Relaxed point defects in PbSe (Fm-3m)

Each is one defect in a periodic cell, named by the atoms that it adds and removes. Nearby atoms may have rearranged, and its site needn't be the most stable one. Unless it was free, the lattice is the bulk crystal's, which may come from another functional.

One Se vacancy (Pb27Se26, charge +2), relaxed in r2SCAN+rVV10:
53
Lattice="9.2094 0 -9.2094 0 9.2094 -9.2094 9.2094 9.2094 0" pbc="T T T"
Se 9.218 9.216 -15.376
Pb 18.376 15.391 -15.357
Pb 6.185 9.166 -15.349
Se 15.333 15.337 -15.339
Se 9.228 6.127 -12.31
Pb 6.177 6.156 -12.25
Se 6.144 9.219 -12.284
Pb 9.207 9.188 -12.277
Se 12.294 9.218 -12.298
Se 9.23 12.272 -12.315
Se 15.345 12.277 -12.286
Se 12.297 15.335 -12.301
Pb 9.175 3.071 -12.244
Pb 12.291 6.187 -12.227
Pb 3.079 9.164 -12.242
Pb 6.213 12.28 -12.22
Pb 12.292 12.277 -12.123
Pb 12.268 9.162 -9.26
Pb 9.149 12.272 -9.283
Pb 12.278 15.389 -9.26
Pb 6.182 3.07 -9.247
Se 9.205 3.064 -9.219
Se 6.116 6.126 -9.2
Se 12.26 6.125 -9.2
Pb 9.185 6.154 -9.241
Se 3.052 9.216 -9.207
Pb 6.151 9.186 -9.22
Se 9.201 9.215 -9.226
Se 15.323 9.218 -9.202
Se 6.111 12.277 -9.199
Se 12.277 12.276 -9.244
Se 9.205 15.33 -9.224
Pb 9.048 3.067 -6.154
Se 9.226 6.121 -6.168
Pb 9.167 9.157 -6.159
Se 9.186 12.274 -6.154
Pb 3.084 3.06 -6.138
Se 6.174 3.066 -6.147
Se 3.069 6.157 -6.149
Pb 6.199 6.182 -6.135
Pb 12.288 6.344 -6.138
Pb 3.071 9.017 -6.142
Se 6.127 9.217 -6.132
Se 12.278 9.181 -6.149
Pb 6.301 12.279 -6.129
Se 6.142 6.127 -3.073
Pb 9.209 6.153 -3.067
Se 9.223 9.214 -3.102
Se 3.073 3.068 -3.041
Pb 6.165 9.195 -3.049
Pb 3.056 3.069 -0.162
Pb 6.152 6.159 -0.008
Pb 9.18 9.188 -0.036

One Pb vacancy (Pb26Se27, charge -2), relaxed in r2SCAN+rVV10:
53
Lattice="9.2094 0 -9.2094 0 9.2094 -9.2094 9.2094 9.2094 0" pbc="T T T"
Se 12.276 12.285 -15.357
Se 9.206 9.209 -15.316
Se 15.339 15.337 -15.332
Se 9.222 6.113 -12.295
Pb 6.154 6.15 -12.262
Pb 12.266 6.154 -12.28
Se 6.136 9.21 -12.292
Pb 9.196 9.209 -12.304
Se 12.325 9.212 -12.32
Pb 6.16 12.269 -12.261
Se 9.221 12.309 -12.3
Pb 12.269 12.264 -12.274
Se 15.357 12.289 -12.279
Se 12.3 15.34 -12.292
Pb 9.216 3.018 -12.213
Pb 9.214 15.403 -12.223
Pb 6.208 3.02 -9.205
Se 9.214 3.13 -9.21
Se 6.129 6.114 -9.201
Pb 9.201 6.109 -9.214
Se 12.3 6.108 -9.219
Se 3.11 9.21 -9.216
Pb 6.116 9.203 -9.226
Se 9.212 9.205 -9.208
Pb 12.3 9.208 -9.207
Se 15.32 9.212 -9.206
Se 6.122 12.304 -9.203
Pb 9.213 12.305 -9.208
Se 12.301 12.305 -9.222
Se 9.215 15.294 -9.209
Pb 6.198 15.4 -9.21
Pb 12.217 15.401 -9.222
Pb 9.203 3.019 -6.202
Pb 12.252 6.145 -6.163
Pb 6.142 6.152 -6.16
Pb 3.005 9.204 -6.204
Pb 15.404 9.208 -6.21
Pb 6.148 12.259 -6.151
Pb 12.26 12.269 -6.161
Pb 9.201 15.397 -6.206
Se 6.127 3.078 -6.126
Se 3.072 6.13 -6.145
Se 9.202 6.11 -6.119
Se 6.105 9.207 -6.1
Pb 9.214 9.207 -6.119
Se 12.294 9.209 -6.13
Se 9.201 12.304 -6.121
Se 3.089 3.082 -3.088
Se 6.152 6.132 -3.067
Se 9.217 9.211 -3.101
Pb 6.191 9.211 -3.023
Pb 12.212 9.207 -3.014
Pb 3.008 3.016 -0.009

One interstitial Se atom (Pb27Se28, charge -2), relaxed in r2SCAN+rVV10:
55
Lattice="9.2094 0 -9.2094 0 9.2094 -9.2094 9.2094 9.2094 0" pbc="T T T"
Se 12.026 12.077 -15.615
Se 15.617 15.587 -15.633
Se 9.226 9.2 -15.353
Pb 12.275 9.218 -15.358
Se 13.818 13.835 -13.791
Se 9.258 6.116 -12.285
Se 6.122 9.199 -12.298
Pb 9.212 9.201 -12.292
Se 12.264 9.256 -12.266
Se 9.133 12.246 -12.28
Pb 6.283 6.163 -12.144
Pb 12.146 12.309 -12.142
Se 15.622 12.058 -12.019
Se 11.986 15.591 -12.007
Se 12.275 6.123 -9.255
Se 6.138 12.249 -9.283
Pb 6.163 3.036 -9.167
Se 9.21 3.029 -9.208
Se 6.132 6.12 -9.17
Pb 9.212 6.117 -9.206
Pb 3.04 6.155 -9.152
Se 3.068 9.201 -9.196
Pb 6.129 9.203 -9.209
Se 9.208 9.18 -9.212
Pb 12.286 9.201 -9.212
Se 15.346 9.197 -9.226
Pb 9.208 12.255 -9.206
Se 9.205 15.308 -9.21
Pb 9.207 18.402 -9.212
Se 12.279 12.251 -9.131
Pb 12.166 6.158 -6.258
Pb 6.262 12.316 -6.256
Pb 6.145 0.033 -6.154
Pb 9.173 3.041 -6.162
Pb 0.059 6.154 -6.17
Se 6.155 9.255 -6.156
Pb 3.1 3.08 -6.11
Se 6.115 3.115 -6.114
Se 3.112 6.122 -6.101
Pb 6.116 6.149 -6.113
Se 9.171 6.124 -6.141
Pb 9.207 9.203 -6.133
Se 12.295 9.211 -6.127
Se 9.286 12.252 -6.142
Pb 3.061 0.029 -3.063
Se 3.103 3.114 -3.1
Pb 6.116 3.076 -3.095
Pb 3.099 6.149 -3.098
Se 6.088 6.111 -3.123
Pb 6.145 9.208 -3.066
Se 9.194 9.197 -3.072
Pb 0.049 3.036 -3.048
Pb 9.144 6.153 -3.043
Pb 6.166 6.154 -0.064
Pb 3.049 3.038 -0.044

One interstitial Pb atom (Pb28Se27, charge +2), relaxed in r2SCAN+rVV10:
55
Lattice="9.2094 0 -9.2094 0 9.2094 -9.2094 9.2094 9.2094 0" pbc="T T T"
Pb 12.26 12.248 -18.403
Se 15.527 15.477 -15.526
Se 12.201 12.105 -15.422
Pb 9.219 12.245 -15.368
Se 9.215 9.21 -15.344
Pb 13.822 13.967 -13.801
Se 9.234 6.152 -12.271
Se 6.144 9.203 -12.275
Pb 9.21 9.23 -12.283
Se 12.261 9.171 -12.261
Se 9.187 12.267 -12.271
Se 15.431 12.1 -12.206
Se 12.096 15.484 -12.107
Pb 6.461 6.412 -11.961
Pb 12.022 12.015 -12.029
Pb 9.208 0.016 -9.21
Se 9.21 3.095 -9.208
Pb 9.208 6.146 -9.208
Pb 3.038 6.166 -9.195
Se 6.147 6.153 -9.189
Se 12.272 6.156 -9.236
Se 3.075 9.215 -9.204
Pb 6.134 9.227 -9.21
Se 9.212 9.226 -9.207
Pb 12.282 9.231 -9.211
Se 15.35 9.215 -9.22
Pb 15.374 12.248 -9.223
Se 6.149 12.267 -9.234
Pb 9.215 12.289 -9.205
Se 12.273 12.269 -9.194
Se 9.212 15.378 -9.208
Pb 11.967 6.399 -6.45
Pb 6.389 12.013 -6.39
Pb 6.168 0.012 -6.177
Pb 0.021 6.163 -6.172
Pb 3.051 9.168 -6.16
Se 6.159 9.166 -6.16
Pb 3.116 3.078 -6.096
Se 6.119 3.072 -6.125
Se 3.114 6.08 -6.101
Pb 6.099 6.093 -6.105
Se 9.184 6.15 -6.147
Pb 9.207 9.226 -6.136
Se 12.273 9.194 -6.148
Se 9.228 12.264 -6.147
Se 3.09 3.077 -3.09
Pb 6.096 3.083 -3.117
Pb 3.11 6.097 -3.113
Se 6.092 6.084 -3.117
Pb 6.153 9.17 -3.058
Se 9.201 9.214 -3.068
Pb 3.032 0.014 -3.042
Pb 9.188 6.169 -3.035
Pb 9.202 12.247 -3.044
Pb 6.176 6.167 -0.021

One interstitial Pb atom (Pb28Se27, charge +1, atomic moments summing to 0.4 μB), relaxed in r2SCAN+rVV10:
55
Lattice="9.2094 0 -9.2094 0 9.2094 -9.2094 9.2094 9.2094 0" pbc="T T T"
Se 15.544 15.493 -15.54
Se 12.172 12.098 -15.45
Pb 9.219 12.239 -15.373
Se 9.214 9.211 -15.349
Pb 13.844 14.007 -13.781
Se 9.275 6.154 -12.289
Se 6.145 9.236 -12.274
Pb 9.215 9.226 -12.282
Se 12.263 9.176 -12.266
Se 9.187 12.257 -12.268
Se 15.459 12.087 -12.177
Pb 12.06 12.014 -12.072
Se 12.082 15.5 -12.091
Pb 6.486 6.427 -11.943
Se 9.206 3.089 -9.214
Pb 9.211 6.144 -9.212
Se 12.281 6.157 -9.25
Se 3.072 9.215 -9.206
Pb 6.135 9.23 -9.203
Se 9.211 9.237 -9.208
Pb 12.273 9.222 -9.22
Se 15.353 9.218 -9.218
Pb 18.415 9.217 -9.216
Pb 3.048 12.243 -9.197
Pb 15.362 12.245 -9.218
Se 6.15 12.258 -9.231
Pb 9.208 12.291 -9.209
Se 12.266 12.256 -9.186
Se 9.208 15.386 -9.21
Pb 12.245 15.353 -9.181
Se 6.129 6.157 -9.147
Pb 11.959 6.386 -6.462
Pb 6.352 12.016 -6.352
Pb 0.033 6.14 -6.17
Pb 3.049 9.178 -6.163
Se 6.153 9.175 -6.159
Se 12.268 9.211 -6.151
Pb 15.372 9.219 -6.177
Se 9.235 12.253 -6.157
Pb 3.118 3.087 -6.091
Se 6.128 3.075 -6.131
Se 3.12 6.085 -6.094
Pb 6.103 6.089 -6.099
Se 9.169 6.154 -6.141
Pb 9.197 9.223 -6.147
Se 3.086 3.079 -3.078
Pb 6.095 3.088 -3.118
Pb 3.108 6.091 -3.106
Se 6.091 6.084 -3.112
Pb 6.149 9.165 -3.062
Se 9.203 9.217 -3.068
Pb 9.206 12.247 -3.058
Pb 3.033 0.014 -3.046
Pb 9.172 6.147 -3.042
Pb 6.168 6.144 -0.031

Se in place of one Pb atom (Pb26Se28, charge +2), relaxed in r2SCAN+rVV10:
54
Lattice="9.2094 0 -9.2094 0 9.2094 -9.2094 9.2094 9.2094 0" pbc="T T T"
Pb 12.434 12.404 -18.378
Se 9.623 9.537 -18.015
Se 9.13 9.258 -15.603
Se 12.223 12.264 -15.411
Se 15.295 15.333 -15.425
Pb 15.373 12.303 -15.292
Pb 12.336 15.324 -15.296
Pb 9.259 12.401 -15.202
Se 9.147 6.116 -12.358
Se 6.046 9.197 -12.384
Se 12.21 9.199 -12.366
Se 9.148 12.239 -12.304
Se 15.294 12.242 -12.344
Pb 6.179 12.278 -12.253
Pb 12.349 12.302 -12.261
Se 12.207 15.331 -12.339
Pb 12.326 18.408 -12.329
Pb 6.195 6.15 -12.232
Pb 9.283 9.204 -12.223
Pb 9.264 15.397 -12.181
Se 9.076 9.072 -9.351
Se 6.061 6.113 -9.277
Se 12.192 6.142 -9.267
Se 2.808 9.255 -9.292
Se 6.122 12.243 -9.276
Se 12.238 12.267 -9.26
Se 9.174 15.335 -9.253
Se 9.2 2.662 -9.218
Pb 3.125 6.088 -9.166
Pb 9.253 6.18 -9.169
Pb 6.2 9.205 -9.152
Pb 12.398 9.215 -9.187
Se 15.278 9.214 -9.236
Pb 15.314 12.266 -9.17
Pb 9.259 12.426 -9.173
Pb 6.245 15.402 -9.168
Se 6.108 3.044 -6.215
Se 3.011 6.138 -6.206
Se 9.152 6.144 -6.227
Se 6.062 9.202 -6.211
Se 12.201 9.217 -6.221
Se 9.163 12.267 -6.182
Pb 3.159 3.128 -6.062
Pb 0.054 6.09 -6.098
Pb 6.187 6.144 -6.096
Pb 15.309 9.202 -6.109
Pb 3.188 9.205 -6.027
Pb 9.242 9.209 -6.03
Se 3 3.04 -3.109
Se 6.08 6.123 -3.14
Se 9.189 9.21 -3.142
Pb 9.263 12.261 -3.109
Pb 3.131 6.144 -3.032
Pb 6.259 9.209 -2.96

Se in place of one Pb atom (Pb26Se28, charge +1, atomic moments summing to 0.7 μB), relaxed in r2SCAN+rVV10:
54
Lattice="9.2094 0 -9.2094 0 9.2094 -9.2094 9.2094 9.2094 0" pbc="T T T"
Se 9.788 9.698 -17.86
Se 9.049 9.248 -15.41
Se 12.217 12.276 -15.415
Se 15.282 15.326 -15.42
Pb 12.369 9.22 -15.266
Pb 15.371 12.295 -15.299
Pb 12.323 15.343 -15.314
Pb 9.241 12.379 -15.209
Se 9.156 6.094 -12.355
Se 6.045 9.193 -12.374
Se 12.245 9.199 -12.383
Se 12.212 15.324 -12.351
Se 15.3 12.25 -12.335
Pb 6.171 12.26 -12.258
Se 9.154 12.256 -12.308
Pb 12.342 12.294 -12.268
Pb 6.2 6.149 -12.229
Pb 9.292 9.189 -12.243
Pb 9.255 15.396 -12.172
Se 3.001 9.251 -9.375
Se 6.066 6.096 -9.267
Se 12.208 6.141 -9.28
Se 9.067 9.05 -9.349
Se 6.118 12.259 -9.272
Se 12.246 12.282 -9.276
Se 9.191 2.755 -9.234
Pb 3.111 6.122 -9.179
Pb 9.266 6.171 -9.162
Pb 12.363 9.218 -9.197
Se 15.249 9.208 -9.24
Pb 15.319 12.233 -9.174
Pb 3.222 12.388 -9.185
Pb 9.258 12.381 -9.17
Se 9.177 15.275 -9.249
Pb 6.259 15.4 -9.172
Pb 6.186 9.198 -9.138
Se 6.088 3.055 -6.205
Se 3.003 6.137 -6.212
Se 9.145 6.139 -6.216
Se 6.041 9.201 -6.177
Se 12.183 9.216 -6.24
Se 9.151 12.28 -6.179
Pb 3.135 3.116 -6.085
Pb 0.038 6.123 -6.108
Pb 6.176 6.137 -6.092
Pb 9.228 9.212 -6.066
Pb 15.303 9.196 -6.122
Se 9.183 9.205 -3.176
Se 3.008 3.053 -3.129
Se 6.082 6.109 -3.132
Pb 12.303 9.195 -3.13
Pb 9.256 12.227 -3.11
Pb 3.129 6.136 -3.044
Pb 6.252 9.193 -2.967

Pb in place of one Se atom (Pb28Se26, charge -2), loosely relaxed in r2SCAN+rVV10:
54
Lattice="9.2094 0 -9.2094 0 9.2094 -9.2094 9.2094 9.2094 0" pbc="T T T"
Pb 9.241 9.226 -18.394
Pb 12.308 12.283 -18.358
Pb 15.292 12.269 -15.388
Pb 12.267 15.294 -15.361
Se 15.393 15.369 -15.373
Se 9.176 9.189 -15.325
Pb 12.286 9.258 -15.347
Pb 9.275 12.283 -15.324
Pb 12.285 12.272 -15.342
Se 6.131 9.193 -12.292
Pb 9.21 9.221 -12.285
Pb 15.325 9.217 -12.307
Pb 12.241 12.276 -12.339
Se 15.366 12.277 -12.267
Pb 18.409 12.279 -12.278
Pb 15.315 15.331 -12.315
Se 9.179 6.157 -12.244
Se 12.263 9.183 -12.233
Se 9.159 12.288 -12.223
Se 12.258 15.374 -12.239
Se 12.311 6.168 -9.252
Se 6.202 12.282 -9.262
Se 9.202 3.077 -9.22
Pb 3.08 6.122 -9.192
Pb 9.235 6.137 -9.19
Se 6.179 6.154 -9.241
Se 3.101 9.186 -9.248
Pb 6.14 9.22 -9.208
Se 9.23 9.203 -9.193
Pb 12.295 9.234 -9.181
Se 15.392 9.196 -9.24
Pb 9.254 12.285 -9.167
Se 12.3 12.283 -9.18
Pb 15.354 12.278 -9.224
Se 9.225 15.369 -9.198
Pb 6.109 6.114 -6.157
Se 6.187 9.181 -6.16
Pb 15.325 9.224 -6.153
Se 6.113 3.068 -6.146
Pb 0.022 6.12 -6.135
Se 3.076 6.089 -6.138
Se 9.173 6.168 -6.116
Pb 9.239 9.236 -6.13
Se 12.288 9.253 -6.135
Se 9.245 12.284 -6.128
Pb 12.274 12.273 -6.145
Se 3.062 3.069 -3.098
Pb 6.093 3.065 -3.117
Pb 3.054 6.114 -3.101
Pb 9.207 6.133 -3.079
Se 6.13 6.152 -3.084
Pb 12.268 9.225 -3.097
Se 9.184 9.2 -3.033
Pb 6.136 6.13 -0.005

Pb in place of one Se atom (Pb28Se26, charge -1, atomic moments summing to 0.5 μB), loosely relaxed in r2SCAN+rVV10:
54
Lattice="9.2094 0 -9.2094 0 9.2094 -9.2094 9.2094 9.2094 0" pbc="T T T"
Pb 9.23 9.222 -18.402
Se 15.391 15.358 -15.356
Se 9.181 9.203 -15.334
Pb 12.286 9.226 -15.347
Pb 9.208 12.288 -15.291
Pb 12.284 12.28 -15.346
Se 9.204 6.146 -12.263
Se 6.144 9.203 -12.28
Pb 9.21 9.197 -12.287
Pb 15.331 9.216 -12.298
Se 9.194 12.282 -12.252
Pb 12.215 12.271 -12.289
Se 15.374 12.278 -12.259
Pb 18.394 12.281 -12.258
Pb 15.324 15.335 -12.307
Se 12.277 9.197 -12.239
Se 12.278 15.363 -12.241
Se 9.198 3.076 -9.224
Pb 3.073 6.143 -9.197
Se 6.16 6.144 -9.219
Pb 9.222 6.136 -9.204
Se 12.296 6.153 -9.243
Pb 15.343 6.152 -9.213
Se 3.088 9.199 -9.243
Pb 6.135 9.194 -9.215
Se 9.219 9.209 -9.204
Pb 12.282 9.211 -9.189
Se 15.37 9.207 -9.219
Pb 3.126 12.286 -9.205
Se 6.17 12.28 -9.23
Pb 9.232 12.28 -9.193
Se 12.28 12.281 -9.177
Pb 15.369 12.279 -9.24
Se 9.219 15.357 -9.203
Pb 6.111 6.138 -6.151
Pb 12.263 6.121 -6.156
Pb 6.139 12.268 -6.213
Se 6.12 3.07 -6.128
Pb 0.016 6.147 -6.142
Se 3.077 6.077 -6.135
Se 9.18 6.151 -6.127
Se 6.184 9.197 -6.147
Pb 9.234 9.209 -6.143
Pb 15.328 9.2 -6.147
Se 12.287 9.271 -6.136
Se 9.242 12.282 -6.142
Pb 12.277 12.277 -6.145
Se 3.086 3.071 -3.097
Pb 6.115 3.066 -3.095
Pb 3.06 6.137 -3.1
Se 6.144 6.143 -3.071
Pb 9.21 6.153 -3.077
Se 9.203 9.209 -3.053
Pb 12.274 9.205 -3.092
